Relaxed structures from a DFT study of Re on Mo's site beside an adatom of H in free-standing monolayer 2H-MoSe2

They can include metastable forms and reference structures, such as a clean host or a free molecule. Learned potentials proposed many of the starting structures, and made any amorphous part.

A slab (HMo35ReSe72), relaxed in r2SCAN+rVV10:
109
Lattice="19.822 0 0 -9.911 17.1663 0 0 0 19" pbc="T T F"
Se -0.012 1.942 7.194
Se 3.313 1.912 7.21
Se 6.619 1.907 7.234
Se 1.65 4.782 7.226
Se 4.962 4.777 7.234
Se 3.306 7.636 7.248
Se -8.235 16.183 7.196
Se -4.943 16.203 7.225
Se -1.643 16.21 7.248
Se 9.922 1.907 7.257
Se 13.225 1.905 7.277
Se 16.511 1.873 7.303
Se -1.663 4.765 7.254
Se 8.268 4.772 7.251
Se 11.569 4.767 7.268
Se 14.868 4.755 7.278
Se -3.309 7.626 7.266
Se -0.003 7.633 7.25
Se 6.613 7.638 7.258
Se 9.914 7.634 7.268
Se 13.213 7.628 7.272
Se -4.961 10.487 7.266
Se -1.652 10.489 7.258
Se 1.657 10.496 7.26
Se 4.962 10.501 7.268
Se 8.263 10.499 7.278
Se 11.552 10.497 7.279
Se -6.616 13.342 7.255
Se -3.301 13.345 7.25
Se 0.008 13.351 7.26
Se 3.318 13.359 7.278
Se 6.629 13.377 7.318
Se 9.878 13.361 7.303
Se 1.665 16.211 7.267
Se 4.99 16.217 7.317
Se 8.263 16.214 7.324
Re 0.068 0.04 8.759
Mo 6.604 0 8.892
Mo 9.911 -0.001 8.914
Mo 13.21 0.003 8.936
Mo -1.644 2.856 8.91
Mo 1.648 2.859 8.862
Mo 4.958 2.862 8.88
Mo 8.26 2.86 8.903
Mo 11.565 2.86 8.925
Mo 14.866 2.854 8.946
Mo -3.3 5.719 8.924
Mo 0.002 5.719 8.899
Mo 3.303 5.717 8.893
Mo 6.608 5.722 8.903
Mo 9.912 5.722 8.919
Mo 13.216 5.721 8.929
Mo -4.955 8.583 8.926
Mo -1.651 8.581 8.915
Mo 1.652 8.581 8.909
Mo 4.955 8.582 8.914
Mo 8.26 8.584 8.926
Mo 11.563 8.584 8.93
Mo -6.608 11.447 8.925
Mo -3.305 11.444 8.915
Mo 0 11.443 8.916
Mo 3.304 11.445 8.926
Mo 6.608 11.437 8.937
Mo 9.905 11.447 8.947
Mo -8.26 14.312 8.911
Mo -4.956 14.308 8.899
Mo -1.652 14.305 8.908
Mo 1.653 14.304 8.926
Mo -6.608 17.162 8.862
Mo 4.95 14.302 8.96
Mo 8.255 14.339 9.016
Mo 6.635 17.144 9.016
Se 0.007 1.837 10.5
Se 3.298 1.903 10.521
Se 6.597 1.907 10.549
Se 1.652 4.746 10.543
Se 4.951 4.758 10.549
Se -4.974 16.222 10.544
Se -8.315 16.254 10.499
Se 9.902 1.906 10.57
Se 13.206 1.909 10.597
Se 16.535 1.932 10.61
Se -1.635 4.762 10.568
Se 8.252 4.763 10.565
Se 11.559 4.768 10.582
Se 14.871 4.773 10.59
Se -3.298 7.629 10.58
Se 0.004 7.62 10.564
Se 3.3 7.615 10.561
Se 6.602 7.62 10.571
Se 9.909 7.625 10.582
Se 13.216 7.629 10.586
Se -4.952 10.494 10.58
Se -1.652 10.489 10.572
Se 1.647 10.482 10.573
Se 4.947 10.477 10.584
Se 8.257 10.481 10.598
Se 11.57 10.49 10.59
Se 3.287 13.341 10.598
Se 6.591 13.321 10.613
Se -6.603 13.368 10.568
Se -3.308 13.358 10.564
Se -0.008 13.35 10.573
Se 9.942 13.352 10.612
Se -1.664 16.215 10.561
Se 1.637 16.211 10.583
Se 4.922 16.212 10.613
Se 8.14 16.143 10.875
H 7.074 15.523 11.806

A slab (HMo35ReSe72), relaxed in r2SCAN+rVV10:
109
Lattice="19.822 0 0 -9.911 17.1663 0 0 0 19" pbc="T T F"
Se 3.312 1.947 7.232
Se -4.948 16.207 7.248
Se 0.011 1.855 7.339
Se 6.616 1.91 7.262
Se 9.919 1.906 7.276
Se 13.222 1.905 7.288
Se 16.528 1.902 7.296
Se -1.641 4.746 7.303
Se 1.647 4.766 7.283
Se 4.961 4.781 7.269
Se 8.265 4.773 7.275
Se 11.569 4.769 7.285
Se 14.873 4.764 7.294
Se -3.302 7.624 7.299
Se -0.002 7.625 7.295
Se 3.303 7.632 7.284
Se 6.61 7.635 7.282
Se 9.915 7.633 7.288
Se 13.218 7.631 7.294
Se -4.965 10.499 7.305
Se -1.657 10.489 7.295
Se 1.65 10.49 7.29
Se 4.959 10.494 7.291
Se 8.261 10.493 7.291
Se 11.564 10.496 7.299
Se -0.002 13.349 7.287
Se -6.634 13.367 7.321
Se -3.316 13.352 7.291
Se 3.307 13.351 7.291
Se 6.615 13.355 7.3
Se 9.921 13.361 7.326
Se -8.298 16.21 7.328
Se -1.647 16.209 7.273
Se 1.656 16.211 7.285
Se 4.963 16.209 7.292
Se 8.291 16.216 7.336
Mo 3.311 0.04 8.841
Mo 6.605 0.001 8.917
Mo 9.91 0 8.935
Mo 1.69 2.861 8.938
Mo 4.962 2.867 8.915
Mo 8.264 2.862 8.927
Mo 11.566 2.859 8.94
Mo 3.305 5.721 8.936
Mo 6.611 5.724 8.933
Mo 9.914 5.721 8.939
Mo 13.218 5.72 8.948
Mo 1.653 8.581 8.946
Mo 4.957 8.582 8.942
Mo 8.259 8.582 8.945
Mo -0.001 11.444 8.947
Mo 3.303 11.443 8.947
Mo -4.963 14.319 8.947
Mo -1.655 14.308 8.939
Mo 1.651 14.305 8.944
Mo 3.307 17.163 8.946
Mo 18.171 2.84 8.966
Mo 14.871 2.856 8.951
Mo -3.297 5.711 8.954
Mo 0.006 5.716 8.952
Mo -4.956 8.581 8.954
Mo -1.651 8.581 8.953
Mo 11.564 8.583 8.951
Mo -3.305 11.449 8.953
Mo 6.61 11.444 8.953
Mo 9.906 11.433 8.957
Mo 13.202 11.449 8.967
Mo 4.957 14.304 8.953
Mo 8.254 14.3 8.977
Mo 11.542 14.331 9.019
Re 9.917 17.112 9.022
Mo 6.602 17.164 8.955
Se 0.029 1.894 10.603
Se 3.325 1.883 10.581
Se 6.607 1.907 10.573
Se 9.907 1.907 10.591
Se 13.211 1.905 10.602
Se 16.513 1.902 10.621
Se -1.642 4.758 10.612
Se 1.666 4.76 10.601
Se 4.96 4.762 10.587
Se 8.259 4.763 10.59
Se 11.561 4.765 10.599
Se 14.867 4.764 10.607
Se -3.301 7.624 10.609
Se 0.005 7.627 10.608
Se 3.307 7.624 10.598
Se 6.607 7.623 10.598
Se 9.909 7.623 10.601
Se 13.215 7.625 10.608
Se -4.955 10.492 10.612
Se -1.652 10.492 10.609
Se 1.651 10.489 10.604
Se 4.953 10.485 10.603
Se 8.252 10.478 10.613
Se 11.558 10.482 10.619
Se 3.298 13.35 10.604
Se 6.594 13.342 10.622
Se 9.89 13.324 10.639
Se -6.592 13.358 10.629
Se -3.308 13.366 10.602
Se -0.005 13.356 10.6
Se -4.999 16.246 10.567
Se -1.665 16.22 10.589
Se 1.646 16.214 10.598
Se 4.948 16.208 10.613
Se 8.246 16.206 10.631
Se -8.393 16.16 10.81
H 10.288 15.581 11.768

A slab (HMo35ReSe72, net moment 2 μB), relaxed in r2SCAN+rVV10:
109
Lattice="19.822 0 0 -9.911 17.1663 0 0 0 19" pbc="T T F"
Se 16.499 1.96 7.245
Se 4.9 16.183 7.222
Se 3.305 1.901 7.3
Se 6.604 1.908 7.281
Se 9.901 1.91 7.269
Se 13.201 1.911 7.267
Se 1.648 4.745 7.304
Se -1.646 4.771 7.289
Se 4.952 4.767 7.293
Se 8.254 4.775 7.281
Se 11.557 4.78 7.271
Se 14.86 4.795 7.272
Se -3.299 7.633 7.285
Se 0.007 7.621 7.297
Se 3.307 7.624 7.298
Se 6.607 7.636 7.292
Se 9.907 7.64 7.286
Se 13.213 7.641 7.28
Se -4.951 10.491 7.286
Se -1.646 10.485 7.287
Se 1.66 10.484 7.292
Se 4.97 10.499 7.304
Se 8.261 10.504 7.303
Se 11.564 10.498 7.291
Se -6.601 13.348 7.299
Se -3.299 13.344 7.284
Se 0.002 13.341 7.28
Se 3.313 13.344 7.296
Se 6.64 13.377 7.323
Se 9.911 13.366 7.321
Se -8.228 16.198 7.301
Se -4.944 16.206 7.289
Se -1.655 16.206 7.274
Se 1.629 16.202 7.263
Se -0.016 1.847 7.365
Se 8.281 16.269 7.424
Mo 6.617 -0.002 8.939
Mo 9.903 -0.001 8.926
Mo 16.356 0.066 8.875
Mo 4.961 2.857 8.949
Mo 8.257 2.863 8.933
Mo 11.552 2.868 8.922
Mo 14.851 2.887 8.921
Mo -3.303 5.729 8.942
Mo 6.607 5.725 8.945
Mo 9.909 5.727 8.935
Mo 13.207 5.732 8.932
Mo -4.953 8.585 8.941
Mo -1.649 8.581 8.947
Mo 11.564 8.588 8.943
Mo -3.298 11.44 8.943
Mo 0.005 11.439 8.945
Mo -4.941 14.3 8.949
Mo -1.648 14.301 8.937
Mo 1.646 14.305 8.935
Mo 3.278 17.15 8.914
Mo 1.66 2.844 8.968
Mo 18.126 2.886 8.962
Mo -0.001 5.713 8.956
Mo 3.302 5.713 8.954
Mo 1.656 8.58 8.953
Mo 4.96 8.584 8.954
Mo 8.26 8.588 8.951
Mo -6.598 11.44 8.95
Mo 3.306 11.44 8.953
Mo 9.922 11.442 8.96
Mo 6.618 11.457 8.967
Mo -8.232 14.307 8.973
Mo 4.959 14.319 8.951
Mo 8.288 14.306 9.009
Re -9.769 17.103 9.013
Mo -6.583 17.152 8.959
Se -0.018 1.886 10.595
Se 3.323 1.904 10.619
Se 6.619 1.906 10.598
Se 9.912 1.909 10.584
Se 13.201 1.907 10.567
Se 16.482 1.924 10.597
Se -1.662 4.781 10.618
Se 1.651 4.758 10.616
Se 4.961 4.766 10.606
Se 8.263 4.768 10.594
Se 11.56 4.768 10.587
Se 14.853 4.777 10.59
Se -3.305 7.631 10.601
Se 0.001 7.627 10.607
Se 3.306 7.625 10.609
Se 6.611 7.628 10.608
Se 9.914 7.627 10.599
Se 13.215 7.63 10.596
Se -4.945 10.484 10.603
Se -1.647 10.488 10.602
Se 1.653 10.489 10.609
Se 4.958 10.492 10.613
Se 8.265 10.488 10.617
Se 11.576 10.481 10.61
Se -6.578 13.335 10.616
Se -3.288 13.345 10.602
Se 9.94 13.329 10.633
Se 0.003 13.351 10.597
Se 3.299 13.357 10.598
Se 6.599 13.367 10.63
Se -4.92 16.205 10.608
Se -1.643 16.21 10.593
Se 1.639 16.216 10.586
Se 4.918 16.225 10.602
Se -8.167 16.188 10.66
Se 8.378 16.223 10.72
H 9.308 15.613 11.778

A slab (HMo35ReSe72), relaxed in HSE06:
109
Lattice="19.6876 0 0 -9.8438 17.05 0 0 0 19" pbc="T T F"
Se -0.014 1.941 7.199
Se 3.291 1.9 7.22
Se 6.574 1.895 7.244
Se 4.928 4.745 7.244
Se 1.64 4.753 7.235
Se -8.171 16.067 7.2
Se -4.907 16.093 7.235
Se 9.855 1.895 7.266
Se 13.135 1.894 7.284
Se 16.399 1.861 7.312
Se -1.652 4.737 7.264
Se 8.211 4.74 7.261
Se 11.491 4.736 7.276
Se 14.768 4.724 7.287
Se -3.286 7.576 7.275
Se -0.003 7.584 7.26
Se 3.284 7.586 7.257
Se 6.569 7.586 7.266
Se 9.847 7.582 7.276
Se 13.125 7.577 7.28
Se -4.926 10.416 7.275
Se -1.641 10.419 7.267
Se 1.645 10.425 7.268
Se 4.929 10.43 7.274
Se 8.208 10.428 7.284
Se 11.476 10.426 7.287
Se -6.568 13.251 7.264
Se -3.278 13.255 7.26
Se 0.008 13.262 7.267
Se 3.295 13.269 7.282
Se 6.585 13.287 7.324
Se 9.811 13.271 7.312
Se -1.632 16.101 7.257
Se 1.653 16.103 7.275
Se 4.957 16.109 7.324
Se 8.204 16.103 7.326
Re 0.07 0.042 8.75
Mo 6.56 0 8.896
Mo 9.844 0 8.915
Mo 13.121 0.005 8.936
Mo -1.636 2.841 8.912
Mo 1.636 2.844 8.863
Mo 4.924 2.843 8.883
Mo 8.204 2.842 8.906
Mo 11.487 2.842 8.926
Mo 14.765 2.836 8.946
Mo -3.278 5.682 8.927
Mo 0.002 5.683 8.901
Mo 3.281 5.681 8.896
Mo 6.563 5.684 8.906
Mo 9.845 5.684 8.921
Mo 13.127 5.683 8.93
Mo -4.921 8.525 8.928
Mo -1.64 8.525 8.917
Mo 1.641 8.524 8.91
Mo 4.922 8.525 8.915
Mo 8.205 8.526 8.926
Mo 11.485 8.526 8.93
Mo -6.562 11.37 8.927
Mo -3.281 11.367 8.918
Mo 0 11.367 8.917
Mo 3.282 11.368 8.925
Mo 6.565 11.36 8.936
Mo 9.839 11.368 8.946
Mo -8.202 14.211 8.912
Mo -4.921 14.211 8.902
Mo -1.641 14.209 8.91
Mo 1.642 14.207 8.925
Mo -6.562 17.045 8.863
Mo 4.916 14.205 8.957
Mo 8.199 14.241 9.015
Mo 6.589 17.029 9.015
Se 0.008 1.825 10.492
Se 3.274 1.89 10.515
Se 6.553 1.895 10.545
Se 1.641 4.715 10.539
Se 4.917 4.727 10.545
Se -8.259 16.145 10.491
Se -4.939 16.113 10.539
Se 9.835 1.894 10.565
Se 13.116 1.897 10.591
Se 16.424 1.922 10.602
Se -1.624 4.733 10.563
Se 8.197 4.732 10.561
Se 11.481 4.736 10.576
Se 14.769 4.742 10.584
Se -3.275 7.579 10.575
Se 0.005 7.571 10.559
Se 3.279 7.566 10.556
Se 6.558 7.57 10.565
Se 9.843 7.574 10.576
Se 13.127 7.579 10.58
Se -4.918 10.424 10.575
Se -1.64 10.42 10.567
Se 1.637 10.413 10.566
Se 4.915 10.408 10.576
Se 8.201 10.41 10.591
Se 11.491 10.419 10.583
Se 6.544 13.23 10.603
Se -6.557 13.276 10.563
Se -3.284 13.268 10.559
Se -0.007 13.261 10.567
Se 3.265 13.251 10.589
Se 9.877 13.262 10.603
Se -1.651 16.106 10.556
Se 1.627 16.102 10.576
Se 4.886 16.102 10.603
Se 8.077 16.029 10.872
H 7.021 15.419 11.801

A slab (HMo35ReSe72, charge -1, net moment 1 μB), relaxed in r2SCAN+rVV10:
109
Lattice="19.822 0 0 -9.911 17.1663 0 0 0 19" pbc="T T F"
Se -0.01 1.941 7.199
Se 3.313 1.913 7.213
Se 6.618 1.907 7.238
Se 1.652 4.783 7.228
Se 4.961 4.778 7.238
Se -8.234 16.187 7.199
Se -4.943 16.205 7.228
Se 9.921 1.909 7.259
Se 13.225 1.905 7.276
Se 16.513 1.873 7.302
Se -1.663 4.766 7.255
Se 8.266 4.772 7.253
Se 11.57 4.769 7.267
Se 14.869 4.757 7.277
Se -3.308 7.627 7.266
Se -0.003 7.634 7.253
Se 3.306 7.636 7.25
Se 6.614 7.638 7.259
Se 9.915 7.635 7.267
Se 13.214 7.629 7.271
Se -4.96 10.488 7.266
Se -1.653 10.489 7.259
Se 1.656 10.496 7.261
Se 4.96 10.501 7.266
Se 8.262 10.5 7.276
Se 11.555 10.498 7.277
Se -6.614 13.343 7.255
Se -3.301 13.346 7.252
Se 0.007 13.353 7.261
Se 3.316 13.359 7.277
Se 6.629 13.377 7.315
Se 9.878 13.364 7.303
Se -1.645 16.211 7.25
Se 1.663 16.211 7.265
Se 4.988 16.218 7.315
Se 8.261 16.214 7.32
Re 0.062 0.035 8.758
Mo 6.603 0 8.894
Mo 13.207 0.002 8.932
Mo -1.644 2.858 8.908
Mo 1.65 2.863 8.863
Mo 4.959 2.863 8.882
Mo 8.26 2.862 8.903
Mo 11.566 2.862 8.922
Mo 14.866 2.857 8.942
Mo -3.3 5.72 8.923
Mo 0.003 5.718 8.899
Mo 3.301 5.719 8.894
Mo 6.608 5.722 8.904
Mo 9.912 5.722 8.917
Mo 13.217 5.721 8.926
Mo -4.954 8.584 8.924
Mo -1.652 8.583 8.914
Mo 1.652 8.582 8.908
Mo 4.954 8.584 8.912
Mo 8.262 8.585 8.922
Mo 11.563 8.585 8.926
Mo -6.607 11.448 8.922
Mo -3.304 11.443 8.914
Mo -0.002 11.443 8.914
Mo 3.305 11.443 8.923
Mo 6.605 11.437 8.932
Mo 9.908 11.446 8.942
Mo -8.258 14.314 8.908
Mo -4.957 14.309 8.899
Mo -1.653 14.306 8.908
Mo 1.652 14.306 8.923
Mo -6.606 17.164 8.863
Mo 0.001 17.164 8.912
Mo 4.951 14.303 8.956
Mo 8.252 14.343 9.012
Mo 6.636 17.142 9.011
Se 0.007 1.838 10.496
Se 3.298 1.904 10.52
Se 6.599 1.907 10.548
Se 1.652 4.747 10.543
Se 4.951 4.761 10.548
Se -4.974 16.223 10.543
Se -8.315 16.253 10.496
Se 9.903 1.908 10.566
Se 13.206 1.908 10.59
Se 16.535 1.931 10.604
Se -1.636 4.762 10.564
Se 8.253 4.765 10.563
Se 11.56 4.769 10.577
Se 14.87 4.774 10.584
Se -3.297 7.63 10.576
Se 0.004 7.622 10.56
Se 3.3 7.618 10.559
Se 6.604 7.622 10.566
Se 9.91 7.627 10.577
Se 13.216 7.63 10.58
Se -4.952 10.496 10.576
Se -1.653 10.49 10.569
Se 1.648 10.483 10.569
Se 4.947 10.479 10.58
Se 8.256 10.483 10.59
Se 11.57 10.491 10.584
Se 3.287 13.342 10.591
Se 6.591 13.322 10.606
Se -6.605 13.368 10.564
Se -3.308 13.358 10.56
Se -0.008 13.352 10.569
Se 9.941 13.354 10.603
Se -1.663 16.215 10.559
Se 1.638 16.211 10.58
Se 4.921 16.214 10.606
Se 8.143 16.145 10.865
H 7.071 15.527 11.801

A slab (HMo35ReSe72, charge -1, net moment 1 μB), relaxed in r2SCAN+rVV10:
109
Lattice="19.822 0 0 -9.911 17.1663 0 0 0 19" pbc="T T F"
Se -0.009 1.942 7.199
Se 3.315 1.914 7.213
Se 6.62 1.909 7.238
Se 1.654 4.785 7.228
Se 4.963 4.78 7.238
Se -8.233 16.188 7.198
Se -4.942 16.207 7.228
Se 9.923 1.91 7.259
Se 13.226 1.906 7.277
Se 16.514 1.875 7.303
Se -1.661 4.768 7.255
Se 8.268 4.774 7.253
Se 11.571 4.77 7.268
Se 14.87 4.759 7.278
Se -3.306 7.628 7.267
Se -0.002 7.636 7.253
Se 3.307 7.638 7.251
Se 6.615 7.639 7.259
Se 9.916 7.636 7.268
Se 13.215 7.63 7.272
Se -4.958 10.49 7.267
Se -1.652 10.491 7.26
Se 1.658 10.498 7.262
Se 4.961 10.502 7.267
Se 8.264 10.502 7.277
Se 11.556 10.5 7.278
Se -6.613 13.344 7.256
Se -3.299 13.347 7.253
Se 0.008 13.354 7.262
Se 3.318 13.36 7.278
Se 6.63 13.378 7.316
Se 9.88 13.365 7.303
Se -1.643 16.212 7.251
Se 1.664 16.212 7.266
Se 4.99 16.219 7.316
Se 8.263 16.215 7.321
Re 0.065 0.036 8.759
Mo 3.306 -0.001 8.862
Mo 6.605 0.001 8.894
Mo 9.913 0 8.913
Mo 13.209 0.003 8.933
Mo -1.642 2.86 8.907
Mo 1.652 2.864 8.863
Mo 4.96 2.865 8.882
Mo 8.261 2.864 8.904
Mo 11.567 2.863 8.923
Mo 14.867 2.858 8.943
Mo -3.299 5.722 8.923
Mo 0.004 5.72 8.899
Mo 3.303 5.72 8.894
Mo 6.61 5.723 8.904
Mo 9.913 5.724 8.918
Mo 13.219 5.723 8.927
Mo -4.953 8.585 8.924
Mo -1.651 8.585 8.915
Mo 1.654 8.583 8.908
Mo 4.956 8.586 8.913
Mo 8.263 8.586 8.923
Mo 11.565 8.587 8.927
Mo -6.606 11.449 8.923
Mo -3.303 11.445 8.915
Mo 0 11.444 8.915
Mo 3.306 11.445 8.924
Mo 6.607 11.439 8.933
Mo 9.909 11.447 8.943
Mo -8.257 14.315 8.908
Mo -4.956 14.311 8.899
Mo -1.651 14.307 8.908
Mo 1.653 14.308 8.924
Mo 4.953 14.304 8.957
Mo 8.254 14.344 9.012
Mo 6.638 17.143 9.012
Se 0.009 1.839 10.496
Se 3.299 1.906 10.52
Se 6.6 1.909 10.548
Se 1.653 4.748 10.543
Se 4.953 4.763 10.548
Se -4.973 16.224 10.543
Se -8.313 16.255 10.497
Se 9.905 1.909 10.567
Se 13.208 1.909 10.591
Se 16.537 1.933 10.603
Se -1.634 4.763 10.564
Se 8.255 4.766 10.563
Se 11.562 4.77 10.577
Se 14.872 4.776 10.585
Se -3.296 7.631 10.577
Se 0.005 7.624 10.561
Se 3.302 7.619 10.559
Se 6.605 7.624 10.567
Se 9.912 7.628 10.578
Se 13.217 7.631 10.581
Se -4.951 10.497 10.577
Se -1.651 10.491 10.57
Se 1.649 10.485 10.57
Se 4.949 10.481 10.58
Se 8.257 10.484 10.591
Se 11.571 10.492 10.585
Se 3.288 13.343 10.592
Se 6.593 13.324 10.607
Se -6.604 13.369 10.564
Se -3.307 13.36 10.561
Se -0.007 13.353 10.57
Se 9.942 13.356 10.604
Se -1.662 16.217 10.559
Se 1.639 16.213 10.581
Se 4.923 16.215 10.607
Se 8.146 16.147 10.863
H 7.074 15.527 11.802

A slab (HMo35ReSe72, charge -1, net moment 1 μB), relaxed in r2SCAN+rVV10:
109
Lattice="19.822 0 0 -9.911 17.1663 0 0 0 19" pbc="T T F"
Se 3.302 1.939 7.19
Se 6.612 1.909 7.221
Se 9.916 1.906 7.242
Se 4.952 4.778 7.237
Se 8.26 4.775 7.242
Se -8.243 16.171 7.235
Se -4.933 16.198 7.204
Se -1.64 16.204 7.233
Se 13.217 1.906 7.262
Se 16.511 1.91 7.27
Se 1.634 4.749 7.254
Se -1.65 4.772 7.254
Se 11.567 4.772 7.256
Se 14.87 4.777 7.267
Se -3.303 7.635 7.268
Se -0.001 7.626 7.268
Se 3.299 7.629 7.254
Se 6.607 7.637 7.253
Se 9.912 7.638 7.261
Se 13.216 7.637 7.267
Se -4.959 10.499 7.273
Se -1.652 10.49 7.264
Se 1.654 10.489 7.26
Se 4.962 10.498 7.265
Se 8.262 10.502 7.269
Se 11.565 10.5 7.273
Se -3.307 13.346 7.254
Se 0.004 13.346 7.254
Se -6.627 13.357 7.295
Se 3.313 13.351 7.267
Se 6.627 13.368 7.279
Se 9.929 13.371 7.308
Se 1.657 16.208 7.253
Se 4.953 16.204 7.254
Se -0.027 1.804 7.356
Se 8.31 16.246 7.351
Mo 3.312 0.024 8.787
Mo 16.455 0.017 8.932
Mo 1.682 2.842 8.904
Mo 4.954 2.857 8.876
Mo 8.258 2.861 8.889
Mo 11.558 2.861 8.907
Mo 14.859 2.87 8.922
Mo 18.119 2.905 8.937
Mo -3.293 5.731 8.925
Mo -0.004 5.713 8.922
Mo 3.296 5.714 8.903
Mo 6.604 5.722 8.9
Mo 9.909 5.723 8.908
Mo 13.213 5.727 8.918
Mo -4.953 8.589 8.925
Mo -1.651 8.587 8.923
Mo 1.654 8.583 8.917
Mo 4.954 8.581 8.913
Mo 8.255 8.585 8.917
Mo 11.563 8.587 8.923
Mo -3.299 11.448 8.922
Mo 0.003 11.443 8.917
Mo 3.303 11.442 8.919
Mo 9.912 11.436 8.933
Mo 13.213 11.441 8.938
Mo 6.61 11.451 8.929
Mo -4.95 14.313 8.909
Mo -1.65 14.306 8.903
Mo 1.65 14.304 8.913
Mo 4.958 14.311 8.929
Mo -3.297 17.164 8.874
Mo -0.003 17.163 8.9
Mo 3.303 17.155 8.917
Mo -8.256 14.349 8.998
Mo 8.262 14.302 8.958
Re -9.759 17.014 9.008
Se -0.005 1.854 10.54
Se 3.314 1.865 10.54
Se 6.601 1.901 10.533
Se 4.951 4.751 10.548
Se -4.993 16.246 10.517
Se 9.9 1.906 10.555
Se 13.203 1.907 10.569
Se 16.497 1.914 10.592
Se 1.656 4.74 10.565
Se -1.648 4.786 10.603
Se 8.252 4.761 10.555
Se 11.556 4.766 10.566
Se 14.863 4.777 10.576
Se -3.301 7.635 10.582
Se 0.006 7.627 10.575
Se 3.304 7.616 10.566
Se 6.602 7.62 10.566
Se 9.906 7.624 10.57
Se 13.214 7.631 10.578
Se -4.946 10.493 10.585
Se -1.647 10.495 10.579
Se 1.652 10.488 10.575
Se 4.953 10.485 10.575
Se 8.253 10.482 10.585
Se 11.562 10.485 10.592
Se -6.575 13.35 10.596
Se 3.298 13.35 10.573
Se 9.9 13.326 10.613
Se -3.3 13.367 10.568
Se -0.004 13.356 10.567
Se 6.601 13.353 10.599
Se -1.665 16.218 10.552
Se 1.64 16.213 10.566
Se 4.933 16.207 10.6
Se 8.251 16.242 10.575
Se -8.337 16.119 10.868
H 10.369 15.528 11.81

A slab (HMo35ReSe72, charge -1, net moment 3 μB), relaxed in r2SCAN+rVV10:
109
Lattice="19.822 0 0 -9.911 17.1663 0 0 0 19" pbc="T T F"
Se 3.316 1.913 7.289
Se 6.609 1.905 7.279
Se 9.906 1.898 7.27
Se 13.197 1.879 7.253
Se 0.014 1.96 7.299
Se -1.64 4.764 7.316
Se 1.658 4.788 7.297
Se 4.957 4.775 7.282
Se 8.261 4.769 7.272
Se 11.569 4.764 7.267
Se 14.879 4.789 7.25
Se -3.294 7.627 7.293
Se 0.001 7.632 7.297
Se 3.303 7.638 7.288
Se 6.607 7.635 7.279
Se 9.913 7.635 7.271
Se 13.219 7.639 7.269
Se -4.95 10.49 7.281
Se -1.651 10.489 7.29
Se 1.647 10.491 7.29
Se 4.949 10.494 7.287
Se 8.25 10.497 7.284
Se 11.564 10.496 7.279
Se -3.303 13.349 7.287
Se -0.003 13.347 7.288
Se 3.299 13.349 7.302
Se -6.6 13.35 7.28
Se 6.588 13.354 7.278
Se 9.912 13.353 7.286
Se -8.264 16.212 7.307
Se -4.96 16.213 7.286
Se -1.655 16.205 7.281
Se 1.65 16.201 7.292
Se 4.947 16.192 7.282
Se 16.548 1.892 7.367
Se 8.318 16.264 7.402
Mo 3.312 0.002 8.948
Mo 11.559 2.849 8.92
Mo 4.968 2.867 8.939
Mo 8.264 2.86 8.929
Mo 14.814 2.885 8.872
Mo 3.315 5.736 8.946
Mo 6.614 5.725 8.933
Mo 9.917 5.724 8.922
Mo 13.221 5.73 8.918
Mo -4.955 8.584 8.936
Mo 1.653 8.589 8.949
Mo 4.956 8.587 8.941
Mo 8.262 8.584 8.932
Mo 11.566 8.583 8.928
Mo -6.599 11.447 8.937
Mo -3.304 11.441 8.943
Mo -0.003 11.445 8.948
Mo 3.296 11.437 8.949
Mo 6.593 11.45 8.945
Mo 9.909 11.438 8.938
Mo -4.955 14.302 8.942
Mo -1.652 14.302 8.943
Mo 1.639 14.299 8.95
Mo 11.577 14.274 8.947
Mo -3.301 17.164 8.938
Mo -0.007 17.163 8.937
Re 0.13 0.13 8.971
Mo -1.593 2.887 9.005
Mo 1.681 2.886 8.954
Mo -3.294 5.722 8.953
Mo 0.003 5.736 8.963
Mo -1.651 8.588 8.951
Mo 8.237 14.232 8.951
Mo 4.949 14.303 8.962
Mo 3.304 17.144 8.952
Mo 6.512 17.121 9.003
Se 8.341 16.222 10.534
Se 3.335 1.914 10.604
Se 6.619 1.909 10.59
Se 9.915 1.909 10.586
Se 13.22 1.909 10.578
Se 0.064 1.96 10.649
Se -1.647 4.804 10.632
Se 1.674 4.792 10.612
Se 4.97 4.774 10.595
Se 8.271 4.77 10.583
Se 11.57 4.764 10.569
Se 14.859 4.753 10.576
Se -3.309 7.634 10.601
Se 0.003 7.645 10.612
Se 3.311 7.639 10.603
Se 6.616 7.63 10.59
Se 9.917 7.627 10.583
Se 13.213 7.625 10.585
Se -4.957 10.487 10.596
Se -1.656 10.494 10.605
Se 1.647 10.491 10.607
Se 4.953 10.487 10.603
Se 8.257 10.486 10.591
Se 11.565 10.485 10.589
Se -6.596 13.342 10.604
Se -3.304 13.35 10.598
Se -0.009 13.349 10.607
Se 3.289 13.34 10.606
Se 6.593 13.339 10.628
Se 9.919 13.336 10.604
Se -8.242 16.199 10.605
Se -4.95 16.212 10.599
Se -1.654 16.212 10.596
Se 1.637 16.211 10.601
Se 4.905 16.177 10.666
Se 16.628 1.852 10.766
H 17.653 1.271 11.75
